Relaxed structures from a DFT study of Ti(C2H4)CpCl2 adsorbed on Al-terminated γ-TiAl(110)

They can include metastable forms and reference structures, such as a clean host or a free molecule. Learned potentials proposed many of the starting structures, and made any amorphous part.

A slab (Al64C7Cl2H9Ti49), relaxed in rev-vdW-DF2 with the first 64 atoms held:
131
Lattice="13.8647 0 0 -4.3372 13.1689 0 0 0 27.5" pbc="T T F"
Al 5.795 0.823 6
Al 12.727 0.823 6
Al 3.519 2.469 6
Al 10.452 2.469 6
Al 1.244 4.115 6
Al 8.177 4.115 6
Al -1.031 5.761 6
Al 5.901 5.761 6
Al 3.626 7.407 6
Al 10.559 7.407 6
Al 1.351 9.054 6
Al 8.283 9.054 6
Al -0.924 10.7 6
Al 6.008 10.7 6
Al -3.2 12.346 6
Al 3.733 12.346 6
Ti 3.466 0 7.404
Ti 10.399 0 7.404
Ti 1.191 1.646 7.404
Ti 8.123 1.646 7.404
Ti -1.084 3.292 7.404
Ti 5.848 3.292 7.404
Ti 3.573 4.938 7.404
Ti 10.505 4.938 7.404
Ti 1.298 6.584 7.404
Ti 8.23 6.584 7.404
Ti -0.978 8.23 7.404
Ti 5.955 8.23 7.404
Ti -3.253 9.877 7.404
Ti 3.679 9.877 7.404
Ti 1.404 11.523 7.404
Ti 8.337 11.523 7.404
Al 5.795 0.823 8.808
Al 12.727 0.823 8.808
Al 3.519 2.469 8.808
Al 10.452 2.469 8.808
Al 1.244 4.115 8.808
Al 8.177 4.115 8.808
Al -1.031 5.761 8.808
Al 5.901 5.761 8.808
Al 3.626 7.407 8.808
Al 10.559 7.407 8.808
Al 1.351 9.054 8.808
Al 8.283 9.054 8.808
Al -0.924 10.7 8.808
Al 6.008 10.7 8.808
Al -3.2 12.346 8.808
Al 3.733 12.346 8.808
Ti 3.466 0 10.212
Ti 10.399 0 10.212
Ti 1.191 1.646 10.212
Ti 8.123 1.646 10.212
Ti -1.084 3.292 10.212
Ti 5.848 3.292 10.212
Ti 3.573 4.938 10.212
Ti 10.505 4.938 10.212
Ti 1.298 6.584 10.212
Ti 8.23 6.584 10.212
Ti -0.978 8.23 10.212
Ti 5.955 8.23 10.212
Ti -3.253 9.877 10.212
Ti 3.679 9.877 10.212
Ti 1.404 11.523 10.212
Ti 8.337 11.523 10.212
Al 5.806 0.829 11.63
Al 12.721 0.819 11.617
Al 3.528 2.479 11.618
Al 10.438 2.465 11.634
Al 1.244 4.118 11.626
Al 8.182 4.098 11.645
Al -1.027 5.763 11.626
Al 5.901 5.754 11.631
Al 3.623 7.412 11.629
Al 10.555 7.415 11.626
Al 1.357 9.048 11.628
Al 8.284 9.046 11.627
Al -0.926 10.697 11.62
Al 6.01 10.7 11.622
Al -3.201 12.346 11.621
Al 3.731 12.358 11.648
Ti 1.191 1.651 13.021
Ti 12.757 3.285 13.045
Ti 3.584 4.951 13.046
Ti 10.524 4.964 13.022
Ti 5.944 8.205 13.035
Ti -3.244 9.888 13.046
Ti 1.396 11.491 13.018
Ti 8.339 11.526 13.035
Ti -0.868 13.167 13.021
Ti 10.377 0.006 13.062
Ti 5.901 3.319 13.097
Ti 1.289 6.578 13.05
Ti 8.22 6.553 13.051
Ti -0.972 8.235 13.05
Ti 3.697 9.918 13.064
Ti 8.111 1.623 13.168
Al 12.742 0.813 14.33
Al 3.507 2.488 14.311
Al 3.615 7.429 14.341
Al 8.284 9.042 14.338
Al 6.034 10.667 14.332
Al -3.188 12.357 14.349
Al 5.727 0.774 14.417
Al 1.236 4.111 14.351
Al -1.043 5.751 14.37
Al 10.551 7.406 14.358
Al 1.363 9.064 14.37
Al -0.909 10.719 14.369
Al 10.48 2.504 14.462
Al 8.218 4.129 14.519
Al 5.865 5.716 14.542
Al 3.739 12.31 14.58
Ti 8.081 1.422 16.012
H 7.88 6.983 16.529
Cl 5.679 0.957 16.688
Cl 10.364 2.168 16.735
C 7.505 5.982 16.726
H 5.047 12.004 16.749
C 4.051 12.456 16.85
C 8.294 4.822 16.861
H 9.38 4.8 16.93
C 6.134 5.616 16.882
H 3.265 11.685 16.895
H 5.31 6.314 17.037
C 7.406 3.73 17.177
C 6.093 4.224 17.184
H 5.194 3.644 17.377
H 7.714 2.785 17.665
C 8.308 0.323 17.881
H 9.231 0.542 18.421
H 7.425 0.321 18.523

A slab (Al64C7Cl2H9Ti49), relaxed in rev-vdW-DF2 with the first 64 atoms held:
131
Lattice="13.8647 0 0 -4.3372 13.1689 0 0 0 27.5" pbc="T T F"
Al 5.795 0.823 6
Al 12.727 0.823 6
Al 3.519 2.469 6
Al 10.452 2.469 6
Al 1.244 4.115 6
Al 8.177 4.115 6
Al -1.031 5.761 6
Al 5.901 5.761 6
Al 3.626 7.407 6
Al 10.559 7.407 6
Al 1.351 9.054 6
Al 8.283 9.054 6
Al -0.924 10.7 6
Al 6.008 10.7 6
Al -3.2 12.346 6
Al 3.733 12.346 6
Ti 3.466 0 7.404
Ti 10.399 0 7.404
Ti 1.191 1.646 7.404
Ti 8.123 1.646 7.404
Ti -1.084 3.292 7.404
Ti 5.848 3.292 7.404
Ti 3.573 4.938 7.404
Ti 10.505 4.938 7.404
Ti 1.298 6.584 7.404
Ti 8.23 6.584 7.404
Ti -0.978 8.23 7.404
Ti 5.955 8.23 7.404
Ti -3.253 9.877 7.404
Ti 3.679 9.877 7.404
Ti 1.404 11.523 7.404
Ti 8.337 11.523 7.404
Al 5.795 0.823 8.808
Al 12.727 0.823 8.808
Al 3.519 2.469 8.808
Al 10.452 2.469 8.808
Al 1.244 4.115 8.808
Al 8.177 4.115 8.808
Al -1.031 5.761 8.808
Al 5.901 5.761 8.808
Al 3.626 7.407 8.808
Al 10.559 7.407 8.808
Al 1.351 9.054 8.808
Al 8.283 9.054 8.808
Al -0.924 10.7 8.808
Al 6.008 10.7 8.808
Al -3.2 12.346 8.808
Al 3.733 12.346 8.808
Ti 3.466 0 10.212
Ti 10.399 0 10.212
Ti 1.191 1.646 10.212
Ti 8.123 1.646 10.212
Ti -1.084 3.292 10.212
Ti 5.848 3.292 10.212
Ti 3.573 4.938 10.212
Ti 10.505 4.938 10.212
Ti 1.298 6.584 10.212
Ti 8.23 6.584 10.212
Ti -0.978 8.23 10.212
Ti 5.955 8.23 10.212
Ti -3.253 9.877 10.212
Ti 3.679 9.877 10.212
Ti 1.404 11.523 10.212
Ti 8.337 11.523 10.212
Al 5.806 0.834 11.648
Al 12.735 0.819 11.625
Al 3.538 2.466 11.638
Al 10.463 2.47 11.61
Al 1.257 4.108 11.622
Al 8.182 4.126 11.635
Al -1.028 5.758 11.623
Al 5.896 5.767 11.624
Al 3.609 7.409 11.632
Al 10.555 7.405 11.618
Al 1.335 9.045 11.644
Al 8.272 9.058 11.615
Al -0.927 10.683 11.644
Al 5.999 10.707 11.628
Al -3.193 12.333 11.632
Al 3.729 12.359 11.64
Ti 10.403 0.014 13.045
Ti 1.213 1.626 13.04
Ti -1.058 3.299 13.021
Ti 3.58 4.938 13.044
Ti 10.525 4.957 13.011
Ti 8.226 6.593 13.021
Ti 5.932 8.241 13.032
Ti 8.337 11.522 13.04
Ti 8.16 1.707 13.083
Ti 5.896 3.335 13.086
Ti 1.263 6.554 13.069
Ti -1.02 8.17 13.087
Ti 10.593 9.836 13.055
Ti 3.658 9.889 13.055
Ti 1.398 11.524 13.072
Ti -0.857 13.148 13.066
Al 10.501 2.468 14.325
Al 8.247 9.056 14.33
Al 5.821 0.85 14.381
Al 12.747 0.827 14.351
Al 3.545 2.465 14.361
Al 1.264 4.086 14.351
Al 5.896 5.793 14.352
Al 3.604 7.41 14.358
Al 1.323 9.031 14.375
Al -0.944 10.66 14.378
Al 5.997 10.711 14.355
Al -3.197 12.321 14.363
Al 3.736 12.37 14.367
Al -1.061 5.706 14.501
Al 10.504 7.368 14.487
Al 8.227 4.159 14.63
H 10.757 3.544 16.285
H 8.924 5.528 16.483
C 8.766 4.439 16.672
Cl 10.234 7.623 16.916
Cl -1.079 5.388 17.026
C 9.969 3.652 17.068
H 7.898 4.309 17.332
H 9.776 2.703 17.575
Ti 10.588 5.445 17.91
H 8.326 4.449 19.74
C 9.308 4.905 19.835
H 8.843 7.092 19.781
H 10.673 3.131 19.909
C 10.545 4.209 19.909
C 9.578 6.295 19.866
H -2.352 7.416 19.948
H -1.218 4.969 20.03
C 11.581 5.176 19.988
C 10.984 6.466 19.956

A slab (Al64C7Cl2H9Ti49), relaxed in rev-vdW-DF2 with the first 64 atoms held:
131
Lattice="13.8647 0 0 -4.3372 13.1689 0 0 0 27.5" pbc="T T F"
Al 5.795 0.823 6
Al 12.727 0.823 6
Al 3.519 2.469 6
Al 10.452 2.469 6
Al 1.244 4.115 6
Al 8.177 4.115 6
Al -1.031 5.761 6
Al 5.901 5.761 6
Al 3.626 7.407 6
Al 10.559 7.407 6
Al 1.351 9.054 6
Al 8.283 9.054 6
Al -0.924 10.7 6
Al 6.008 10.7 6
Al -3.2 12.346 6
Al 3.733 12.346 6
Ti 3.466 0 7.404
Ti 10.399 0 7.404
Ti 1.191 1.646 7.404
Ti 8.123 1.646 7.404
Ti -1.084 3.292 7.404
Ti 5.848 3.292 7.404
Ti 3.573 4.938 7.404
Ti 10.505 4.938 7.404
Ti 1.298 6.584 7.404
Ti 8.23 6.584 7.404
Ti -0.978 8.23 7.404
Ti 5.955 8.23 7.404
Ti -3.253 9.877 7.404
Ti 3.679 9.877 7.404
Ti 1.404 11.523 7.404
Ti 8.337 11.523 7.404
Al 5.795 0.823 8.808
Al 12.727 0.823 8.808
Al 3.519 2.469 8.808
Al 10.452 2.469 8.808
Al 1.244 4.115 8.808
Al 8.177 4.115 8.808
Al -1.031 5.761 8.808
Al 5.901 5.761 8.808
Al 3.626 7.407 8.808
Al 10.559 7.407 8.808
Al 1.351 9.054 8.808
Al 8.283 9.054 8.808
Al -0.924 10.7 8.808
Al 6.008 10.7 8.808
Al -3.2 12.346 8.808
Al 3.733 12.346 8.808
Ti 3.466 0 10.212
Ti 10.399 0 10.212
Ti 1.191 1.646 10.212
Ti 8.123 1.646 10.212
Ti -1.084 3.292 10.212
Ti 5.848 3.292 10.212
Ti 3.573 4.938 10.212
Ti 10.505 4.938 10.212
Ti 1.298 6.584 10.212
Ti 8.23 6.584 10.212
Ti -0.978 8.23 10.212
Ti 5.955 8.23 10.212
Ti -3.253 9.877 10.212
Ti 3.679 9.877 10.212
Ti 1.404 11.523 10.212
Ti 8.337 11.523 10.212
Al 5.798 0.816 11.643
Al 12.726 0.832 11.631
Al 3.531 2.459 11.633
Al 10.458 2.485 11.639
Al 1.257 4.106 11.619
Al 8.189 4.126 11.639
Al -1.028 5.757 11.62
Al 5.91 5.763 11.631
Al 3.624 7.404 11.629
Al 10.553 7.409 11.62
Al 1.344 9.043 11.631
Al 8.27 9.063 11.619
Al -0.932 10.69 11.63
Al 5.995 10.708 11.633
Al -3.202 12.342 11.629
Al 3.725 12.347 11.644
Ti 1.2 1.634 13.042
Ti -1.061 3.321 13.05
Ti 3.592 4.931 13.041
Ti 1.286 6.559 13.035
Ti -1.009 8.186 13.033
Ti 5.941 8.236 13.043
Ti 10.592 9.858 13.035
Ti 8.324 11.539 13.041
Ti 10.394 0.027 13.06
Ti 8.139 1.668 13.069
Ti 5.874 3.296 13.06
Ti 10.541 4.989 13.068
Ti 8.251 6.616 13.051
Ti 3.65 9.862 13.064
Ti 1.374 11.481 13.08
Ti -0.875 13.137 13.063
Al 1.279 4.097 14.341
Al 8.255 9.081 14.342
Al 5.798 0.811 14.371
Al 12.732 0.842 14.363
Al 3.537 2.454 14.36
Al 10.479 2.513 14.377
Al 8.209 4.155 14.377
Al 5.918 5.772 14.363
Al 3.615 7.39 14.361
Al 1.321 9.019 14.398
Al -0.949 10.661 14.396
Al 5.989 10.712 14.36
Al -3.212 12.329 14.361
Al 3.721 12.345 14.371
Al -1.003 5.763 14.515
Al 10.553 7.436 14.517
H 0.447 8.03 16.309
H -1.597 9.541 16.33
Cl -0.795 5.571 16.94
Cl 10.315 7.584 16.945
C 0.26 8.686 17.179
C -0.907 9.542 17.194
H 1.169 8.975 17.71
H -0.891 10.489 17.737
Ti -1.395 7.64 18.052
H -0.021 5.788 20.008
H 11.151 5.761 20.013
C -0.237 8.015 20.048
H 10.291 8.312 20.031
C -2.084 6.647 20.068
C -0.666 6.661 20.056
C -2.536 7.991 20.066
H 0.793 8.357 20.051
C -1.399 8.841 20.054
H -1.414 9.927 20.064

A slab (Al64C7Cl2H9Ti49), relaxed in rev-vdW-DF2 with the first 64 atoms held:
131
Lattice="13.8647 0 0 -4.3372 13.1689 0 0 0 27.5" pbc="T T F"
Al 5.795 0.823 6
Al 12.727 0.823 6
Al 3.519 2.469 6
Al 10.452 2.469 6
Al 1.244 4.115 6
Al 8.177 4.115 6
Al -1.031 5.761 6
Al 5.901 5.761 6
Al 3.626 7.407 6
Al 10.559 7.407 6
Al 1.351 9.054 6
Al 8.283 9.054 6
Al -0.924 10.7 6
Al 6.008 10.7 6
Al -3.2 12.346 6
Al 3.733 12.346 6
Ti 3.466 0 7.404
Ti 10.399 0 7.404
Ti 1.191 1.646 7.404
Ti 8.123 1.646 7.404
Ti -1.084 3.292 7.404
Ti 5.848 3.292 7.404
Ti 3.573 4.938 7.404
Ti 10.505 4.938 7.404
Ti 1.298 6.584 7.404
Ti 8.23 6.584 7.404
Ti -0.978 8.23 7.404
Ti 5.955 8.23 7.404
Ti -3.253 9.877 7.404
Ti 3.679 9.877 7.404
Ti 1.404 11.523 7.404
Ti 8.337 11.523 7.404
Al 5.795 0.823 8.808
Al 12.727 0.823 8.808
Al 3.519 2.469 8.808
Al 10.452 2.469 8.808
Al 1.244 4.115 8.808
Al 8.177 4.115 8.808
Al -1.031 5.761 8.808
Al 5.901 5.761 8.808
Al 3.626 7.407 8.808
Al 10.559 7.407 8.808
Al 1.351 9.054 8.808
Al 8.283 9.054 8.808
Al -0.924 10.7 8.808
Al 6.008 10.7 8.808
Al -3.2 12.346 8.808
Al 3.733 12.346 8.808
Ti 3.466 0 10.212
Ti 10.399 0 10.212
Ti 1.191 1.646 10.212
Ti 8.123 1.646 10.212
Ti -1.084 3.292 10.212
Ti 5.848 3.292 10.212
Ti 3.573 4.938 10.212
Ti 10.505 4.938 10.212
Ti 1.298 6.584 10.212
Ti 8.23 6.584 10.212
Ti -0.978 8.23 10.212
Ti 5.955 8.23 10.212
Ti -3.253 9.877 10.212
Ti 3.679 9.877 10.212
Ti 1.404 11.523 10.212
Ti 8.337 11.523 10.212
Al 5.795 0.824 11.619
Al 12.717 0.822 11.63
Al 3.506 2.474 11.617
Al 10.442 2.456 11.633
Al 1.229 4.129 11.625
Al 8.166 4.101 11.63
Al 5.892 5.749 11.633
Al -1.041 5.775 11.638
Al 3.628 7.398 11.629
Al 10.562 7.413 11.646
Al 8.299 9.048 11.639
Al 1.351 9.066 11.625
Al -0.91 10.72 11.634
Al 6.026 10.69 11.625
Al 3.741 12.334 11.617
Al -3.188 12.351 11.625
Ti 8.11 1.591 13.038
Ti 1.177 1.665 13
Ti 5.801 3.265 13.036
Ti 12.751 3.303 13.043
Ti 1.293 6.611 13.05
Ti 5.973 8.206 13.043
Ti 3.701 9.868 12.999
Ti 3.507 0.032 13.056
Ti 3.537 4.912 13.073
Ti 10.476 4.919 13.06
Ti 8.219 6.55 13.06
Ti -0.963 8.277 13.077
Ti -3.214 9.907 13.078
Ti 8.362 11.528 13.051
Ti 1.42 11.569 13.053
Ti 6.047 13.127 13.075
Al 1.391 9.091 14.345
Al -3.177 12.398 14.344
Al 12.734 0.838 14.355
Al 10.426 2.437 14.367
Al 1.204 4.13 14.352
Al 8.138 4.062 14.358
Al 5.878 5.726 14.367
Al -1.051 5.777 14.363
Al 3.637 7.419 14.355
Al 10.562 7.413 14.373
Al 8.303 9.04 14.363
Al 6.032 10.666 14.354
Al -0.867 10.781 14.41
Al 5.875 0.938 14.543
Al 3.455 2.453 14.489
Al 3.735 12.279 14.489
H 7.343 1.407 16.423
H 5.875 2.481 16.428
H -1.378 10.051 16.596
C 6.276 1.488 16.676
Cl 3.214 1.569 16.668
Cl 2.914 11.753 16.656
Ti 0.516 12.728 16.805
C -0.89 10.772 17.256
H -2.475 12.321 17.559
H 1.08 9.8 17.68
C -1.511 11.906 17.843
C 0.36 10.582 17.905
C 5.922 0.996 17.994
H 6.712 0.525 18.583
H 5.239 1.605 18.591
C 0.501 11.585 18.893
C -0.656 12.404 18.853
H 3.494 0.109 19.47
H 1.355 11.713 19.552
